Relaxed point defects in Ba3GeO (Pnma)

Each is one defect in a periodic cell, named by the atoms that it adds and removes. Nearby atoms may have rearranged, and its site needn't be the most stable one. Unless it was free, the lattice is the bulk crystal's, which may come from another functional.

O in place of one Ge atom (Ba36Ge11O13, charge +2), relaxed in r2SCAN:
60
Lattice="7.6369 0 -7.5479 0 -10.7743 0 -7.6369 0 -15.0957" pbc="T T T"
Ba -2.154 -5.011 -20.398
Ba -2.211 -0.378 -20.399
Ba -0.01 -8.097 -19.516
O 0.039 -10.743 -18.815
O 0.051 -5.405 -18.816
Ge -3.434 -8.071 -18.735
Ba -0.037 -2.679 -18.211
Ba 2.302 -10.6 -17.356
Ba 2.287 -5.566 -17.377
Ba -5.385 -10.338 -17.276
Ba -5.436 -5.835 -17.257
Ba -1.568 -10.076 -16.478
Ba -1.593 -6.083 -16.499
Ba -3.644 -2.691 -15.765
Ge -7.466 -8.081 -15.183
O -3.799 -5.36 -15.101
O -3.782 -0.024 -15.111
Ge -0.208 -2.702 -14.931
O -1.377 -8.078 -14.763
Ba -3.989 -8.076 -14.397
Ba -6.034 -4.9 -13.527
Ba -6.053 -0.478 -13.534
Ba 1.84 -4.867 -13.401
Ba 1.811 -0.534 -13.422
Ba -2.195 -4.866 -12.959
Ba -2.218 -0.526 -12.947
Ba -0.312 -8.084 -12.361
O 0.015 -10.707 -11.477
O 0.014 -5.448 -11.454
Ge 3.549 -2.7 -11.454
Ge 4.079 -8.071 -11.372
Ge -4.115 -2.69 -11.368
Ge -3.595 -8.102 -11.103
Ba 0.19 -2.698 -10.786
Ba 2.191 -10.256 -9.772
Ba 2.136 -5.926 -9.736
Ba -1.555 -5.837 -9.261
Ba -1.528 -10.349 -9.249
Ba 6.01 -10.393 -9.116
Ba 5.981 -5.768 -9.134
Ba -3.493 -2.696 -8.076
Ba 3.899 -2.698 -8.104
O -3.766 -10.765 -7.58
O 3.797 -10.746 -7.559
Ge 0.177 -8.093 -7.554
O -3.77 -5.395 -7.6
O 3.794 -5.421 -7.563
Ge -0.166 -2.703 -7.552
Ge 7.339 -2.691 -7.477
Ba -3.571 -8.088 -7.109
Ba 3.706 -8.081 -6.929
Ba 1.625 -0.421 -5.984
Ba 1.68 -4.956 -5.94
Ba -2.06 -4.967 -5.409
Ba -2.112 -0.415 -5.375
Ba -0.097 -8.088 -4.247
Ge 3.56 -2.702 -3.888
O 0.024 -5.38 -3.762
O 0.021 -0.005 -3.765
Ba 0.203 -2.685 -3.192

O in place of one Ge atom (Ba36Ge11O13, charge +1, atomic moments summing to 0.2 μB), relaxed in r2SCAN:
60
Lattice="7.6369 0 -7.5479 0 -10.7743 0 -7.6369 0 -15.0957" pbc="T T T"
Ba -2.142 -5.002 -20.399
Ba -2.204 -0.39 -20.394
Ba -0.043 -8.1 -19.503
O 0.039 -10.748 -18.821
O 0.048 -5.403 -18.815
Ge -3.451 -8.073 -18.737
Ba 0.001 -2.682 -18.185
Ba 2.282 -5.648 -17.356
Ba 2.306 -10.532 -17.337
Ba -5.382 -10.339 -17.262
Ba -5.437 -5.829 -17.248
Ba -1.582 -6.102 -16.457
Ba -1.549 -10.048 -16.437
Ba -3.631 -2.695 -15.741
Ge -7.498 -8.071 -15.179
O -3.818 -5.354 -15.092
O -3.8 -0.026 -15.099
Ge -0.223 -2.694 -14.924
O -1.524 -8.073 -14.718
Ba 3.959 -8.087 -14.634
Ba -4.057 -8.076 -14.355
Ba -6.036 -4.884 -13.512
Ba -6.054 -0.489 -13.518
Ba 1.827 -4.875 -13.434
Ba 1.802 -0.526 -13.449
Ba -2.197 -4.9 -12.95
Ba -2.233 -0.5 -12.935
Ba -0.271 -8.088 -12.448
O 0.032 -10.705 -11.489
O 0.03 -5.453 -11.462
Ge -4.122 -2.698 -11.38
Ge 3.584 -2.705 -11.448
Ge 4.106 -8.067 -11.348
Ge -3.541 -8.097 -11.108
Ba 0.187 -2.695 -10.817
Ba 2.198 -10.243 -9.78
Ba 2.138 -5.932 -9.749
Ba -1.52 -10.318 -9.251
Ba -1.552 -5.872 -9.262
Ba 5.968 -5.771 -9.162
Ba 6.01 -10.388 -9.128
Ba -3.486 -2.7 -8.133
Ba 3.907 -2.699 -8.11
O 3.809 -10.752 -7.562
Ge 0.227 -8.101 -7.557
O -3.739 -5.385 -7.596
O 3.803 -5.412 -7.562
Ge -0.15 -2.697 -7.556
O -3.732 -0.008 -7.584
Ge 7.335 -2.686 -7.476
Ba 3.732 -8.076 -6.951
Ba 1.639 -0.412 -5.986
Ba 1.683 -4.962 -5.948
Ba -2.053 -4.973 -5.417
Ba -2.107 -0.413 -5.392
Ba -0.108 -8.089 -4.269
Ge 3.557 -2.709 -3.881
O 0.035 -5.38 -3.767
O 0.031 -0.003 -3.767
Ba 0.194 -2.679 -3.189

O in place of one Ba atom (Ba35Ge12O13, charge -2), relaxed in r2SCAN:
60
Lattice="7.6369 0 -7.5479 0 -10.7743 0 -7.6369 0 -15.0957" pbc="T T T"
Ba -2.037 -5.067 -20.528
Ba -2.156 -0.405 -20.373
Ba 0.137 -8.213 -19.685
Ge -3.484 -8.117 -18.891
O 0.081 -5.51 -18.893
O 0.054 -0.049 -18.84
Ba 0.218 -2.771 -18.328
Ba -5.337 -5.824 -17.259
Ba 2.227 -10.377 -17.196
Ba 2.159 -5.855 -17.216
Ba -5.448 -9.975 -16.813
Ba -1.605 -10.241 -16.662
Ba -1.663 -6.061 -16.734
Ba -3.425 -2.683 -15.795
O -3.753 -5.195 -15.233
Ge 0.418 -8.103 -15.135
Ge -0.077 -2.69 -15.07
O -3.759 -0.184 -15.146
O -7.245 -9.489 -14.637
Ba 3.824 -8.07 -14.493
Ba -5.809 -5.068 -13.558
Ba 1.704 -4.965 -13.466
Ba -5.928 -0.598 -13.492
Ba 1.666 -0.419 -13.455
Ba -2.21 -5.235 -13.047
Ba -2.322 -0.117 -12.964
Ba -0.037 -8.104 -11.877
O 0.005 -5.401 -11.372
Ge -3.911 -2.756 -11.393
Ge 3.575 -2.731 -11.352
O 0.034 -10.756 -11.321
Ge -3.526 -8.079 -11.166
Ge 4.031 -8.076 -11.206
Ba -0.032 -2.67 -10.878
Ba 2.231 -10.408 -9.666
Ba 2.117 -5.749 -9.706
Ba 5.898 -5.635 -9.289
Ba -1.674 -5.807 -9.23
Ba -1.565 -10.352 -9.11
Ba 6.154 -10.357 -8.932
Ba -3.671 -2.681 -8.101
Ba 3.913 -2.651 -8.029
Ge 0.227 -8.044 -7.563
O 3.786 -5.329 -7.574
O 3.869 -10.734 -7.492
O -3.739 -5.357 -7.518
Ge -0.145 -2.582 -7.486
O -3.744 -0.009 -7.479
Ge 7.398 -2.791 -7.421
Ba 3.693 -8.016 -7.062
Ba 1.693 -4.923 -5.902
Ba 1.724 -0.294 -5.748
Ba -2.054 -4.858 -5.45
Ba -2.165 -0.413 -5.276
Ba -0.165 -8.043 -4.249
Ge 3.626 -2.753 -3.952
O 0.056 -5.33 -3.771
O 0.043 -10.71 -3.615
Ba 0.312 -2.606 -3.108
Ge -0.053 -7.72 -0.24

O in place of one Ba atom (Ba35Ge12O13, charge -4), relaxed in r2SCAN:
60
Lattice="7.6369 0 -7.5479 0 -10.7743 0 -7.6369 0 -15.0957" pbc="T T T"
Ba -1.83 -5.044 -20.605
Ba -2.253 -0.366 -20.413
Ba -0.398 -8.145 -19.295
O -0.122 -0.101 -18.764
O -0.201 -5.587 -18.603
Ba -0.024 -2.892 -18.26
Ba 2.019 -5.811 -17.261
Ba 2.119 -10.393 -17.198
Ba -5.399 -5.923 -17.206
Ba -5.251 -9.704 -16.734
Ba -1.694 -10.453 -16.478
Ba -2.029 -6.376 -16.475
O -4.128 -7.747 -15.816
Ba -4.141 -2.695 -15.713
Ge 0.392 -8.172 -15.08
O 3.822 -5.344 -15.057
O 3.822 -10.752 -15.045
O -3.599 -5.009 -14.962
Ge -0.104 -2.535 -14.975
O -3.854 -0.261 -14.972
Ba 3.751 -8.046 -14.589
Ba -4.992 -6.787 -13.748
Ba 1.649 -4.973 -13.483
Ba -6.085 -0.541 -13.367
Ba 1.617 -0.269 -13.41
Ba -2.112 -4.501 -13.006
Ba -2.373 -0.09 -12.886
Ba -0.229 -7.968 -11.843
Ge 3.556 -2.721 -11.39
O 0.012 -10.677 -11.261
Ge 4.067 -8.023 -11.286
O 0.008 -5.267 -11.324
Ge -4.049 -2.529 -11.217
Ge -3.514 -8.088 -10.989
Ba 0.143 -2.582 -10.723
Ba 2.197 -10.292 -9.709
Ba 2.157 -5.724 -9.732
Ba 6.075 -10.516 -9.169
Ba -1.732 -5.701 -9.226
Ba 6.081 -5.684 -9.216
Ba -1.624 -10.376 -9.107
Ba 3.964 -2.678 -8.053
Ba -3.777 -2.656 -8
Ge 0.21 -8.002 -7.679
O 3.865 -5.335 -7.658
Ge 7.416 -2.649 -7.616
O 3.801 -0.026 -7.628
Ge 7.423 -8.114 -7.493
Ge -0.174 -2.664 -7.405
Ba 3.814 -8.053 -7.35
Ba 1.845 -5.078 -5.877
Ba 1.744 -0.25 -5.832
Ba -2.064 -4.937 -5.422
Ba -2.213 -0.434 -5.364
Ba -0.118 -8.115 -4.379
Ge 3.914 -8.123 -4.199
O -0.083 -10.745 -3.859
Ge 3.681 -2.809 -3.948
O 0.079 -5.42 -3.793
Ba 0.336 -2.616 -3.345

Ge in place of one O atom (Ba36Ge13O11, charge -2), loosely relaxed in r2SCAN:
60
Lattice="7.6369 0 -7.5479 0 -10.7743 0 -7.6369 0 -15.0957" pbc="T T T"
Ba -2.184 -4.816 -20.472
Ba -0.351 -7.928 -19.798
Ge -3.691 -7.982 -18.876
O 0.001 -5.391 -18.873
Ge 0.002 -0.006 -18.871
Ba 0.363 -2.856 -17.945
Ba 2.528 -10.229 -17.317
Ba 2.188 -5.962 -17.273
Ba -1.668 -5.917 -16.726
Ba -1.576 -10.032 -16.403
Ba -3.516 -2.669 -15.752
O -3.815 -5.39 -15.099
O -3.815 -0.003 -15.099
Ge 0.405 -7.894 -15.022
Ge -0.297 -2.701 -14.767
Ba 3.745 -8.064 -14.463
Ba -4.121 -8.11 -14.446
Ba -6.051 -0.744 -13.79
Ba 1.594 -0.376 -13.552
Ba 1.679 -4.966 -13.465
Ba -5.962 -4.869 -13.47
Ba -2.113 -5.04 -12.96
Ba -2.256 -0.454 -12.852
Ba -0.085 -8.094 -11.827
Ge 3.549 -2.701 -11.431
Ge -3.352 -7.955 -11.262
O 0.061 -5.389 -11.29
Ge -3.94 -2.799 -11.319
O -0.012 -0.016 -11.321
Ge 4.09 -8.079 -11.219
Ba 0.098 -2.697 -10.811
Ba 2.236 -10.366 -9.793
Ba 2.175 -5.833 -9.713
Ba -1.631 -5.771 -9.175
Ba 5.96 -5.82 -9.183
Ba -1.541 -10.367 -9.091
Ba 6.045 -10.402 -9.098
Ba 3.894 -2.716 -8.182
Ba -3.641 -2.709 -8.066
O 3.74 -10.772 -7.662
Ge 0.261 -8.077 -7.617
O 3.787 -5.383 -7.555
Ge 7.235 -2.888 -7.63
O -3.783 -5.398 -7.547
Ge -0.255 -2.703 -7.484
O -3.736 -0.008 -7.438
Ba 3.648 -8.072 -7.038
Ba 1.543 -0.415 -6.012
Ba 1.635 -5.008 -5.926
Ba -2.168 -4.953 -5.389
Ba 5.113 -0.556 -5.331
Ba -2.229 -0.411 -5.307
Ba -0.098 -8.084 -4.29
O 0.017 -10.764 -3.78
O -0.056 -5.393 -3.809
Ge 3.356 -2.828 -3.841
Ba 0.089 -2.686 -3.276
Ba 2.257 -10.327 -2.244
Ba 2.118 -5.743 -2.138
Ge 0.3 -8.081 -0.33

Ge in place of one O atom (Ba36Ge13O11, charge -1, atomic moments summing to 0.5 μB), relaxed in r2SCAN:
60
Lattice="7.6369 0 -7.5479 0 -10.7743 0 -7.6369 0 -15.0957" pbc="T T T"
Ba -0.357 -7.857 -19.805
Ge -3.673 -7.99 -18.86
O 0.003 -5.391 -18.872
Ge 0.002 -0.006 -18.872
Ba 0.363 -2.925 -17.937
Ba 2.549 -10.205 -17.282
Ba 2.205 -5.982 -17.266
Ba -1.677 -5.936 -16.735
Ba -1.646 -10.132 -16.422
Ba -3.542 -2.698 -15.731
Ge 0.383 -7.978 -15.089
O -3.816 -5.391 -15.099
O -3.817 -0.004 -15.098
Ge -0.294 -2.686 -14.792
Ba -4.09 -8.083 -14.465
Ba 3.773 -8.063 -14.464
Ba -5.987 -0.65 -13.774
Ba 1.601 -0.379 -13.551
Ba 1.67 -4.974 -13.485
Ba -5.955 -4.845 -13.461
Ba -2.112 -5.039 -12.964
Ba -2.236 -0.433 -12.837
Ba -0.085 -8.101 -11.858
Ge 3.545 -2.704 -11.436
Ge -3.358 -7.989 -11.27
O 0.054 -5.398 -11.307
Ge -3.959 -2.791 -11.336
O 0 -0.011 -11.318
Ge 4.096 -8.075 -11.213
Ba 0.11 -2.699 -10.812
Ba 2.247 -10.369 -9.796
Ba 2.165 -5.828 -9.724
Ba -1.626 -5.783 -9.173
Ba 5.972 -5.805 -9.163
Ba -1.51 -10.37 -9.079
Ba 6.04 -10.404 -9.098
Ba 3.869 -2.718 -8.187
Ba -3.639 -2.707 -8.075
Ge 0.259 -8.073 -7.61
O 3.787 -5.382 -7.554
Ge 7.259 -2.803 -7.559
O 3.731 -0.007 -7.646
O -3.782 -5.399 -7.547
Ge -0.255 -2.708 -7.49
O -3.726 0.001 -7.455
Ba 3.643 -8.074 -7.024
Ba 1.514 -0.409 -6.022
Ba 1.63 -5.001 -5.928
Ba -2.161 -4.952 -5.376
Ba 5.438 -4.801 -5.382
Ba 5.091 -0.576 -5.366
Ba -2.242 -0.413 -5.304
Ba -0.104 -8.082 -4.29
O 0.005 -10.77 -3.783
O -0.05 -5.384 -3.794
Ge 3.361 -2.794 -3.832
Ba 0.086 -2.68 -3.242
Ba 2.242 -10.348 -2.265
Ba 2.117 -5.743 -2.138
Ge 0.297 -8.094 -0.308

Ge in place of one Ba atom (Ba35Ge13O12, charge -2, atomic moments summing to 0.8 μB), loosely relaxed in r2SCAN:
60
Lattice="7.6369 0 -7.5479 0 -10.7743 0 -7.6369 0 -15.0957" pbc="T T T"
Ba -2.131 -4.975 -20.462
Ba -0.213 -8.246 -19.348
O -0.382 -0.174 -18.996
O 0.008 -5.386 -18.865
Ge -3.627 -8.107 -18.768
Ba 0.274 -2.613 -18.224
Ba 2.195 -5.878 -17.346
Ba -5.406 -10.375 -17.183
Ba -1.697 -5.756 -16.752
Ba -1.411 -10.383 -16.598
Ba -3.686 -2.685 -15.565
Ge -7.408 -8.096 -15.112
O -3.851 -5.446 -15.089
O -3.751 -0.002 -15.059
Ge 0.055 -7.894 -15.002
Ge -0.292 -2.738 -14.985
Ba 3.48 -8.259 -14.907
O 3.92 -0.068 -14.866
Ba -3.882 -8.13 -14.415
Ba 1.541 -0.403 -13.626
Ba -6.016 -5.007 -13.484
Ba 1.681 -4.977 -13.52
Ba -6.114 -0.451 -13.323
Ba -2.03 -5.064 -12.996
Ba -2.312 -0.374 -12.777
Ba 0.174 -8.089 -11.777
Ge -4.01 -2.941 -11.507
Ge 4.011 -8.09 -11.358
O 0.112 -5.349 -11.274
Ge 3.559 -2.762 -11.328
O 0 -0.032 -11.332
Ge -2.991 -7.755 -11.147
Ge -4.79 -9.255 -10.957
Ba 0.163 -2.688 -10.795
Ba 2.192 -10.419 -9.719
Ba 2.205 -5.806 -9.675
Ba -1.741 -10.343 -9.152
Ba 5.967 -5.856 -9.168
Ba 6.038 -10.39 -9.066
Ba -1.554 -5.659 -9.076
Ba -3.825 -2.555 -8.255
Ba 3.921 -2.725 -8.09
Ge 0.268 -8.119 -7.609
O -3.85 -5.334 -7.627
O 3.752 -0.02 -7.577
O 3.823 -5.419 -7.512
Ge -0.267 -2.68 -7.47
Ge 7.344 -2.735 -7.473
Ba 3.668 -8.108 -6.942
Ba 1.627 -4.983 -5.874
Ba 1.536 -0.4 -5.942
Ba -2.259 -5.035 -5.43
Ba 5.215 -0.55 -5.29
Ba -2.265 -0.454 -5.273
Ba -0.197 -8.119 -4.342
O -0.059 -5.43 -3.776
Ge 3.453 -2.841 -3.766
O 0.016 -0.008 -3.702
Ba 0.096 -2.714 -3.198
Ba 2.135 -5.857 -2.115

Ge in place of one Ba atom (Ba35Ge13O12, charge -4), relaxed in r2SCAN:
60
Lattice="7.6369 0 -7.5479 0 -10.7743 0 -7.6369 0 -15.0957" pbc="T T T"
Ba -0.29 -8.086 -19.654
O -0.1 -10.758 -18.919
O -0.099 -5.381 -18.938
Ba 0.219 -2.689 -18.509
Ba 2.193 -10.241 -17.418
Ba 2.213 -5.936 -17.38
Ba -5.368 -10.204 -17.149
Ba -5.426 -5.979 -17.104
Ba -1.669 -5.882 -16.754
Ba -1.639 -10.258 -16.693
Ba -3.391 -2.695 -15.539
O -3.797 -5.217 -15.224
Ge -0.018 -2.667 -15.225
O -3.776 -0.169 -15.235
Ge 0.363 -8.052 -15.148
Ba 3.883 -8.081 -14.606
Ba -5.963 -0.226 -13.68
Ba -5.976 -5.134 -13.631
Ba 1.617 -5.006 -13.601
Ba 1.621 -0.362 -13.605
Ba -2.416 -5.727 -13.006
Ba -2.409 -10.511 -12.947
Ge -4.709 -8.069 -12.344
Ba 0.213 -8.085 -11.776
Ge -3.934 -2.671 -11.554
O 0.047 -5.389 -11.402
Ge 3.502 -2.709 -11.437
O 0.037 0 -11.407
Ge 3.979 -8.095 -11.227
Ba -0.282 -2.697 -11.231
Ge -2.958 -8.084 -10.552
Ba 2.18 -10.557 -9.777
Ba 2.156 -5.604 -9.781
Ba 5.966 -10.487 -9.217
Ba 5.936 -5.716 -9.247
Ba -1.474 -10.497 -9.058
Ba -1.464 -5.693 -9.064
Ba -3.818 -2.694 -8.209
Ba 3.855 -2.702 -8.121
O 3.775 -5.348 -7.595
Ge -0.126 -2.705 -7.564
O 3.769 -0.047 -7.586
Ge 0.272 -8.103 -7.529
O -3.729 -5.341 -7.527
Ge 7.297 -2.679 -7.466
O -3.733 -0.058 -7.511
Ba 3.675 -8.084 -7.223
Ba 1.668 -0.37 -5.881
Ba 1.702 -5.064 -5.843
Ba -2.14 -4.877 -5.419
Ba 5.453 -4.944 -5.428
Ba -2.187 -0.493 -5.388
Ba 5.423 -0.43 -5.394
Ba -0.156 -8.101 -4.265
Ge 3.939 -8.05 -3.896
O 0.019 -5.369 -3.753
Ge 3.608 -2.697 -3.83
O 0.025 -0.03 -3.761
Ba 0.318 -2.691 -3.142
Ge -0.096 -8.103 -0.285

Ge in place of one Ba atom (Ba35Ge13O12, charge -1, atomic moments summing to 0.4 μB), loosely relaxed in r2SCAN:
60
Lattice="7.6369 0 -7.5479 0 -10.7743 0 -7.6369 0 -15.0957" pbc="T T T"
Ba -2.13 -4.981 -20.466
Ba -0.21 -8.245 -19.321
O -0.37 -0.168 -19.009
O 0.019 -5.378 -18.854
Ge -3.605 -8.102 -18.78
Ba 0.282 -2.602 -18.249
Ba -5.397 -10.37 -17.208
Ba 2.121 -5.866 -17.247
Ba -1.724 -5.728 -16.767
Ba -1.402 -10.387 -16.62
Ba -3.703 -2.681 -15.573
O 3.781 -5.323 -15.161
Ge -7.393 -8.091 -15.1
O -3.858 -5.443 -15.082
O -3.738 -0.006 -15.091
Ge 0.061 -7.891 -15.014
Ge -0.28 -2.746 -14.997
Ba 3.514 -8.266 -14.903
O 3.928 -0.075 -14.865
Ba -3.879 -8.14 -14.479
Ba 1.557 -0.396 -13.62
Ba -6.012 -5.008 -13.479
Ba 1.696 -4.992 -13.468
Ba -6.138 -0.449 -13.381
Ba -2.033 -5.044 -13.007
Ba -2.275 -0.392 -12.823
Ba 0.171 -8.091 -11.747
Ge -3.97 -2.88 -11.499
Ge 3.995 -8.072 -11.379
O 0.082 -5.356 -11.263
Ge 3.548 -2.763 -11.323
O -0.004 -0.018 -11.336
Ge -3.078 -7.755 -11.146
Ge -4.767 -9.342 -10.94
Ba 0.15 -2.69 -10.821
Ba 2.205 -10.408 -9.729
Ba 2.193 -5.813 -9.667
Ba 5.972 -5.857 -9.162
Ba -1.687 -10.425 -9.107
Ba 6.051 -10.388 -9.055
Ba -1.557 -5.611 -9.055
Ba -3.832 -2.563 -8.223
Ba 3.925 -2.724 -8.082
Ge 0.235 -8.115 -7.635
O 3.755 -0.01 -7.584
O 3.821 -5.423 -7.514
Ge 7.349 -2.757 -7.476
Ge -0.258 -2.672 -7.472
Ba 3.665 -8.106 -6.938
Ba 1.633 -4.972 -5.865
Ba 1.545 -0.407 -5.933
Ba -2.263 -5.025 -5.42
Ba -2.263 -0.466 -5.256
Ba 5.224 -0.547 -5.303
Ba -0.225 -8.118 -4.357
O -0.059 -5.436 -3.775
Ge 3.451 -2.842 -3.773
O 0.014 -0.002 -3.701
Ba 0.092 -2.716 -3.189
Ba 2.128 -5.866 -2.123

Ge in place of one Ba atom (Ba35Ge13O12, charge -3, atomic moments summing to 0.4 μB), relaxed in r2SCAN:
60
Lattice="7.6369 0 -7.5479 0 -10.7743 0 -7.6369 0 -15.0957" pbc="T T T"
Ba -0.266 -8.088 -19.637
Ge -3.666 -8.051 -19.002
O -0.079 -10.758 -18.906
O -0.083 -5.385 -18.93
Ba 0.178 -2.691 -18.489
Ba 2.202 -10.318 -17.407
Ba 2.222 -5.869 -17.384
Ba -5.37 -10.194 -17.159
Ba -5.421 -5.985 -17.112
Ba -1.641 -10.242 -16.686
Ba -1.665 -5.894 -16.74
Ba -3.409 -2.695 -15.597
Ge 0.388 -8.053 -15.168
O -3.797 -5.227 -15.199
Ge -0.041 -2.683 -15.204
O -3.784 -0.163 -15.223
Ba 3.887 -8.08 -14.647
Ba -5.983 -0.276 -13.683
Ba -5.999 -5.093 -13.641
Ba 1.629 -5.018 -13.592
Ba 1.621 -0.362 -13.597
Ba -2.414 -5.57 -12.968
Ba -2.41 -10.613 -12.934
Ge -4.692 -8.068 -12.338
Ba 0.166 -8.09 -11.794
Ge -3.951 -2.675 -11.534
O 0.025 -10.773 -11.402
O 0.025 -5.394 -11.401
Ge 3.493 -2.706 -11.447
Ge 3.974 -8.093 -11.274
Ba -0.209 -2.692 -11.186
Ge -2.986 -8.082 -10.598
Ba 2.195 -10.539 -9.782
Ba 2.17 -5.633 -9.784
Ba 5.978 -10.473 -9.202
Ba 5.948 -5.73 -9.239
Ba -1.448 -5.672 -9.054
Ba -1.461 -10.518 -9.049
Ba -3.792 -2.699 -8.192
Ba 3.857 -2.703 -8.124
O 3.776 -5.355 -7.601
Ge -0.136 -2.703 -7.568
O 3.771 -0.042 -7.588
Ge 0.262 -8.103 -7.542
O -3.731 -5.341 -7.544
Ge 7.29 -2.681 -7.479
O -3.749 -0.054 -7.542
Ba 3.665 -8.086 -7.213
Ba 1.667 -0.378 -5.878
Ba 1.703 -5.054 -5.843
Ba 5.447 -4.956 -5.425
Ba -2.15 -4.885 -5.408
Ba -2.2 -0.477 -5.377
Ba 5.414 -0.418 -5.389
Ba -0.164 -8.099 -4.274
O 0.016 -5.374 -3.754
Ge 3.6 -2.7 -3.847
O 0.016 -0.023 -3.762
Ba 0.306 -2.691 -3.151
Ge -0.052 -8.096 -0.26

Ba in place of one O atom (Ba37Ge12O11, charge +2), relaxed in r2SCAN:
60
Lattice="7.6369 0 -7.5479 0 -10.7743 0 -7.6369 0 -15.0957" pbc="T T T"
Ba -0.008 -7.73 -19.712
O 0.001 -5.391 -18.873
Ba -0.003 0 -18.861
Ge -3.212 -8.256 -18.765
Ba 0.011 -3.052 -18.037
Ba 2.267 -5.885 -17.238
Ba 2.642 -10.173 -17.146
Ba -1.643 -6.071 -16.666
Ba -1.69 -10.268 -16.208
Ba -3.531 -2.783 -15.775
Ge -7.309 -8.125 -15.34
Ge 0.522 -8.104 -15.247
O -3.818 -5.389 -15.099
O -3.824 -0.006 -15.097
Ge -0.329 -2.654 -14.863
Ba -4.109 -7.994 -14.427
Ba 3.899 -8.022 -14.413
Ba -5.951 -0.507 -13.973
Ba 1.641 -4.956 -13.515
Ba -5.993 -4.712 -13.532
Ba 1.601 -0.377 -13.533
Ba -2.24 -4.866 -12.826
Ba -2.334 -0.389 -12.708
Ba -0.116 -8.058 -11.996
Ge 3.495 -2.721 -11.46
O -0.007 -10.748 -11.354
O 0 -5.363 -11.37
Ge -4.423 -2.528 -11.428
Ge -3.353 -7.892 -11.262
Ge 4.145 -8.06 -11.192
Ba 0.195 -2.67 -10.826
Ba 2.241 -10.306 -9.797
Ba 2.17 -5.878 -9.746
Ba 6.038 -10.403 -9.116
Ba -1.428 -10.334 -9.055
Ba -1.539 -5.808 -9.128
Ba 5.997 -5.822 -9.136
Ba 3.742 -2.756 -8.238
Ba -3.691 -2.687 -8.139
O -3.759 -5.345 -7.56
Ge -0.304 -2.708 -7.556
O 3.652 -0.073 -7.608
O -3.646 -10.704 -7.491
Ge 0.306 -8.074 -7.545
O 3.761 -5.433 -7.542
Ge 7.123 -2.675 -7.407
Ba 3.694 -8.091 -6.96
Ba 1.539 -4.975 -5.977
Ba 1.432 -0.444 -6.046
Ba 5.003 -0.605 -5.501
Ba -2.167 -4.899 -5.357
Ba 5.374 -4.898 -5.415
Ba -2.239 -0.476 -5.302
Ba -0.189 -8.112 -4.276
Ge 3.356 -2.89 -3.846
O 0.002 -5.418 -3.734
O 0.009 -0.034 -3.747
Ba 0.116 -2.723 -3.107
Ba 2.331 -10.392 -2.386
Ba 2.242 -5.914 -2.279

Ba in place of one O atom (Ba37Ge12O11, charge +4), loosely relaxed in r2SCAN:
60
Lattice="7.6369 0 -7.5479 0 -10.7743 0 -7.6369 0 -15.0957" pbc="T T T"
Ba -0.131 -7.686 -19.645
O 0 -5.394 -18.872
Ba 0.001 -0.013 -18.865
Ge -3.257 -8.216 -18.761
Ba 0.13 -3.103 -18.098
Ba 2.259 -5.981 -17.205
Ba 2.633 -10.328 -16.989
Ba -1.628 -6.038 -16.613
Ba -1.742 -10.259 -16.225
Ba -3.527 -2.773 -15.76
Ge 0.471 -8.16 -15.233
Ge -7.348 -8.134 -15.241
O -3.818 -5.39 -15.098
O -3.822 -0.004 -15.095
Ge -0.29 -2.644 -14.957
Ba -4.111 -8.005 -14.435
Ba 3.893 -8.045 -14.369
Ba -5.9 -0.52 -13.96
Ba -6.011 -4.751 -13.583
Ba 1.627 -4.97 -13.505
Ba 1.602 -0.42 -13.471
Ba -2.258 -4.832 -12.836
Ba -2.287 -0.401 -12.712
Ba -0.143 -8.069 -11.975
Ge 3.468 -2.752 -11.481
O -0.06 -5.386 -11.376
Ge -4.379 -2.562 -11.436
O -0.018 -10.766 -11.333
Ge -3.48 -8.095 -11.258
Ge 4.171 -8.027 -11.172
Ba 0.166 -2.686 -10.779
Ba 2.235 -10.262 -9.821
Ba 2.146 -5.857 -9.757
Ba 6.031 -10.356 -9.182
Ba -1.558 -5.842 -9.119
Ba 6.006 -5.808 -9.142
Ba -1.405 -10.367 -9.007
Ba 3.752 -2.731 -8.275
Ba -3.657 -2.759 -8.095
O 3.633 -0.049 -7.677
Ge 0.299 -8.041 -7.578
O -3.778 -5.393 -7.567
O 3.776 -5.383 -7.533
Ge -0.295 -2.74 -7.527
O -3.628 -10.727 -7.423
Ge 7.171 -2.621 -7.423
Ba 3.662 -8.019 -7.013
Ba 1.41 -0.408 -6.091
Ba 1.559 -4.932 -5.978
Ba 5.01 -0.457 -5.663
Ba -2.139 -4.923 -5.352
Ba 5.381 -4.8 -5.447
Ba -2.229 -0.514 -5.28
Ba -0.163 -8.097 -4.325
Ge 3.485 -2.682 -3.844
O 0.022 -0.014 -3.766
O 0.061 -5.395 -3.724
Ba 0.149 -2.713 -3.131
Ba 2.289 -10.377 -2.389
Ba 2.261 -5.946 -2.268
